Relaxed point defects in LaThCuSi2Ni (P3m1)

Each is one defect in a periodic cell, named by the atoms that it adds and removes. Nearby atoms may have rearranged, and its site needn't be the most stable one. Unless it was free, the lattice is the bulk crystal's, which may come from another functional.

One La vacancy (Cu9La8Ni9Si18Th9), relaxed in r2SCAN:
53
Lattice="6.2193 -3.5907 -8.2493 0 7.1815 -8.2493 6.2193 3.5907 8.2493" pbc="T T T"
Th 6.219 3.591 -12.31
Si 6.219 -1.22 -10.458
Si 2.053 5.996 -10.458
Si 10.385 5.996 -10.458
Ni 6.219 1.184 -10.373
Si 4.133 2.386 -10.362
Si 8.306 2.386 -10.362
Ni 4.135 4.794 -10.373
Ni 8.304 4.794 -10.373
Si 6.219 6 -10.362
La 6.219 3.591 -8.335
Cu 6.219 -1.218 -6.082
Si 6.219 1.196 -6.142
Cu 4.147 2.394 -6.128
Cu 8.292 2.394 -6.128
Si 4.146 4.788 -6.142
Si 8.293 4.788 -6.142
Cu 2.055 5.995 -6.082
Cu 6.219 5.984 -6.128
Cu 10.384 5.995 -6.082
Th 6.219 3.591 -4.053
Th 4.148 0.008 -4.049
Th 8.291 0.008 -4.049
Th 2.08 3.588 -4.049
Th 10.358 3.588 -4.049
Th 4.152 7.176 -4.049
Th 8.287 7.176 -4.049
Ni 2.082 1.202 -2.163
Ni 10.357 1.202 -2.163
Ni 6.219 8.369 -2.163
Ni 6.219 1.201 -2.146
Si 4.157 2.4 -2.127
Si 8.282 2.4 -2.127
Ni 4.149 4.786 -2.146
Ni 8.289 4.786 -2.146
Si 6.219 5.972 -2.127
La 4.072 0.001 -0.073
La 8.367 0.001 -0.073
La 2.037 3.525 -0.073
La 10.402 3.525 -0.073
La 4.185 7.245 -0.073
La 8.254 7.245 -0.073
La 6.219 3.591 -0.042
Si 6.219 1.185 2.093
Si 4.136 4.794 2.093
Si 8.303 4.794 2.093
Si 2.08 1.201 2.223
Si 10.359 1.201 2.223
Cu 4.146 2.394 2.161
Cu 8.292 2.394 2.161
Cu 6.219 5.984 2.161
Si 6.219 8.371 2.223
Th 6.219 3.591 4.207

One Th vacancy (Cu9La9Ni9Si18Th8), relaxed in r2SCAN:
53
Lattice="6.2193 -3.5907 -8.2493 0 7.1815 -8.2493 6.2193 3.5907 8.2493" pbc="T T T"
Si 6.219 -1.225 -10.418
Ni 6.219 1.171 -10.398
Si 4.183 2.415 -10.368
Si 8.256 2.415 -10.368
Ni 4.124 4.801 -10.398
Ni 8.315 4.801 -10.398
Si 6.219 5.942 -10.368
Si 2.049 5.998 -10.418
Si 10.39 5.998 -10.418
La 6.219 3.591 -8.364
Cu 6.219 -1.218 -6.111
Si 6.219 1.198 -6.103
Cu 4.143 2.392 -6.083
Cu 8.296 2.392 -6.083
Si 4.147 4.787 -6.103
Si 8.291 4.787 -6.103
Cu 2.055 5.995 -6.111
Cu 6.219 5.988 -6.083
Cu 10.384 5.995 -6.111
Th 4.164 -0.044 -4.06
Th 8.275 -0.044 -4.06
Th 2.043 3.628 -4.06
Th 6.219 3.591 -4.059
Th 10.395 3.628 -4.06
Th 4.099 7.189 -4.06
Th 8.34 7.189 -4.06
Ni 2.074 1.197 -2.191
Ni 6.219 1.185 -2.186
Ni 10.365 1.197 -2.191
Si 4.13 2.385 -2.175
Si 8.308 2.385 -2.175
Ni 4.136 4.794 -2.186
Ni 8.303 4.794 -2.186
Si 6.219 6.003 -2.175
Ni 6.219 8.377 -2.191
La 4.134 -0.023 -0.086
La 8.305 -0.023 -0.086
La 2.047 3.592 -0.086
La 6.219 3.591 -0.118
La 10.392 3.592 -0.086
La 4.132 7.204 -0.086
La 8.306 7.204 -0.086
Si 2.084 1.203 2.061
Si 6.219 1.193 2.118
Si 10.355 1.203 2.061
Cu 4.152 2.397 2.106
Cu 8.287 2.397 2.106
Si 4.143 4.789 2.118
Si 8.296 4.789 2.118
Cu 6.219 5.978 2.106
Si 6.219 8.366 2.061
Th 6.219 3.591 4.158
La 6.219 3.591 8.237

One Ni vacancy (Cu9La9Ni8Si18Th9), relaxed in r2SCAN:
53
Lattice="6.2193 -3.5907 -8.2493 0 7.1815 -8.2493 6.2193 3.5907 8.2493" pbc="T T T"
Th 6.211 3.586 -12.294
Si 6.228 -1.202 -10.384
Ni 6.204 1.201 -10.434
Si 8.292 2.265 -10.387
Si 4.139 2.39 -10.381
Ni 4.142 4.773 -10.434
Si 2.073 5.994 -10.384
Si 6.108 6.049 -10.387
Si 10.477 6.049 -10.387
La 6.224 3.594 -8.337
Si 8.292 4.788 -6.187
Cu 6.22 -1.197 -6.081
Si 6.224 1.199 -6.122
Cu 4.154 2.399 -6.131
Cu 8.292 2.396 -6.115
Si 4.15 4.791 -6.122
Cu 2.073 5.985 -6.081
Cu 6.221 5.984 -6.115
Cu 10.364 5.984 -6.115
Th 4.126 0.012 -4.09
Th 2.073 3.567 -4.09
Th 6.222 3.592 -4.05
Th 10.363 3.592 -4.05
Th 8.292 7.178 -4.05
Th 8.292 0.009 -4.045
Th 4.154 7.177 -4.045
Ni 2.073 1.197 -2.177
Ni 6.23 1.208 -2.185
Ni 10.355 1.208 -2.185
Ni 4.161 4.791 -2.185
Ni 8.292 4.788 -2.204
Ni 6.224 8.363 -2.185
Si 4.138 2.389 -2.135
Si 8.292 2.402 -2.132
Si 6.226 5.981 -2.132
La 4.139 0.004 -0.055
La 8.292 -0.006 -0.088
La 2.073 3.582 -0.055
La 6.215 3.589 -0.088
La 10.369 3.589 -0.088
La 4.141 7.184 -0.088
La 8.292 7.186 -0.088
Si 6.219 1.192 2.127
Si 10.366 1.192 2.127
Cu 8.292 2.384 2.118
Si 4.141 4.79 2.127
Si 8.292 4.788 2.1
Cu 6.211 5.989 2.118
Si 6.215 8.382 2.127
Si 2.073 1.197 2.221
Cu 4.146 2.393 2.168
Th 6.24 3.603 4.16
La 6.227 3.595 8.195

One Cu vacancy (Cu8La9Ni9Si18Th9), relaxed in r2SCAN:
53
Lattice="6.2193 -3.5907 -8.2493 0 7.1815 -8.2493 6.2193 3.5907 8.2493" pbc="T T T"
Th 6.219 3.614 -12.345
Ni 4.149 4.789 -10.469
Ni 8.29 4.789 -10.469
Si 6.219 -1.197 -10.359
Ni 6.219 1.2 -10.44
Si 4.157 2.391 -10.385
Si 8.282 2.391 -10.385
Si 2.076 5.995 -10.385
Si 6.219 5.985 -10.416
Si 10.363 5.995 -10.385
La 6.219 3.594 -8.345
Si 6.219 1.273 -6.116
Cu 4.137 2.405 -6.118
Cu 8.301 2.405 -6.118
Si 4.148 4.789 -6.129
Si 8.29 4.789 -6.129
Cu 2.078 5.971 -6.118
Cu 6.219 5.985 -6.119
Cu 10.36 5.971 -6.118
Th 4.167 -0.012 -4.096
Th 8.272 -0.012 -4.096
Th 2.071 3.589 -4.044
Th 6.219 3.601 -4.035
Th 10.368 3.589 -4.044
Th 4.155 7.176 -4.035
Th 8.284 7.176 -4.035
Ni 2.076 1.195 -2.191
Ni 6.219 1.194 -2.219
Ni 10.363 1.195 -2.191
Ni 4.137 4.782 -2.18
Ni 8.302 4.782 -2.18
Ni 6.219 8.39 -2.18
Si 4.138 2.386 -2.136
Si 8.3 2.386 -2.136
Si 6.219 5.985 -2.126
La 4.149 -0.002 -0.096
La 8.29 -0.002 -0.096
La 6.219 3.587 -0.091
La 4.143 7.183 -0.091
La 8.296 7.183 -0.091
La 2.046 3.575 -0.046
La 10.393 3.575 -0.046
Si 2.139 1.159 2.134
Si 6.219 1.195 2.12
Si 10.299 1.159 2.134
Cu 4.161 2.396 2.131
Cu 8.278 2.396 2.131
Si 4.15 4.79 2.127
Si 8.288 4.79 2.127
Cu 6.219 5.985 2.133
Si 6.219 8.374 2.127
Th 6.219 3.593 4.205
La 6.219 3.622 8.203

One Si vacancy (Cu9La9Ni9Si17Th9), relaxed in r2SCAN:
53
Lattice="6.2193 -3.5907 -8.2493 0 7.1815 -8.2493 6.2193 3.5907 8.2493" pbc="T T T"
Th 6.21 3.585 -12.304
Ni 8.292 4.788 -10.57
Ni 6.224 1.201 -10.484
Ni 4.152 4.789 -10.484
Si 4.155 2.399 -10.376
Si 8.292 2.397 -10.37
Si 6.222 5.983 -10.37
Si 10.363 5.983 -10.37
Si 6.22 -1.197 -10.329
Si 2.073 5.986 -10.329
La 6.224 3.594 -8.336
Cu 6.112 -1.135 -6.101
Si 6.235 1.219 -6.125
Cu 4.142 2.391 -6.122
Cu 8.292 2.406 -6.121
Si 4.173 4.79 -6.125
Si 8.292 4.788 -6.121
Cu 2.073 5.861 -6.101
Cu 6.23 5.979 -6.121
Cu 10.355 5.979 -6.121
Th 8.292 0.011 -4.055
Th 4.156 7.176 -4.055
Th 4.133 0.008 -4.029
Th 2.073 3.576 -4.029
Th 6.22 3.591 -4.041
Th 10.365 3.591 -4.041
Th 8.292 7.181 -4.041
Ni 2.073 1.197 -2.176
Ni 6.221 1.191 -2.235
Ni 10.364 1.191 -2.235
Ni 4.142 4.792 -2.235
Ni 8.292 4.788 -2.23
Ni 6.213 8.38 -2.235
Si 4.145 2.393 -2.08
Si 8.292 2.384 -2.127
Si 6.211 5.989 -2.127
La 4.17 -0.014 -0.087
La 8.292 -0.006 -0.087
La 2.073 3.618 -0.087
La 6.233 3.599 -0.1
La 10.352 3.599 -0.1
La 4.141 7.184 -0.087
La 8.292 7.165 -0.1
Si 6.231 1.172 2.125
Si 10.354 1.172 2.125
Cu 8.292 2.399 2.127
Cu 4.253 2.456 2.148
Si 4.131 4.81 2.125
Si 8.292 4.788 2.138
Cu 6.224 5.982 2.127
Si 6.192 8.381 2.125
Th 6.232 3.598 4.22
La 6.196 3.577 8.163
